Relaxed structures from a DFT study of gaseous SnH(OMe)2; name: hydridodimethoxotin

They can include metastable forms and fragments. An ion may have rearranged or come apart. Learned potentials proposed many of the starting structures.

The neutral form of SnH(OMe)2 (2 C, 7 H, 2 O and 1 Sn atoms, doublet), relaxed in ωB97X-D3(BJ):
12
pbc="F F F"
Sn -1.056 -1.202 -0.828
H -2.759 -1.324 -1.082
C 0.365 -0.753 1.772
O -0.868 -0.761 1.084
H 0.805 -1.756 1.837
H 0.183 -0.397 2.791
H 1.101 -0.084 1.307
C 0.484 1.279 -1.352
O -0.55 0.431 -1.807
H 0.534 2.145 -2.018
H 1.463 0.783 -1.372
H 0.298 1.638 -0.332

The cation of SnH(OMe)2 (2 C, 7 H, 2 O and 1 Sn atoms, charge +1, singlet), relaxed in ωB97X-D3(BJ):
12
pbc="F F F"
Sn -1.224 -0.214 -0.167
H -2.635 -0.525 -1.006
C -0.01 0.259 2.485
O -1.202 -0.015 1.697
H 0.88 0.352 1.86
H 0.109 -0.564 3.187
H -0.189 1.189 3.023
C 0.863 -0.103 -2.291
O 0.503 -0.015 -0.89
H 1.322 0.845 -2.571
H -0.002 -0.295 -2.932
H 1.584 -0.912 -2.396

The anion of SnH(OMe)2 (2 C, 7 H, 2 O and 1 Sn atoms, charge -1, singlet), relaxed in ωB97X-D3(BJ):
12
pbc="F F F"
Sn 1.134 -1.711 -0.461
H -0.367 -1.488 -1.476
C -1.07 -0.589 1.328
O 0.074 -1.373 1.277
H -1.61 -0.563 0.366
H -0.849 0.459 1.598
H -1.773 -0.974 2.089
C 0.868 1.269 -0.945
O 1.768 0.216 -0.838
H -0.066 0.976 -1.457
H 1.313 2.1 -1.521
H 0.579 1.677 0.039
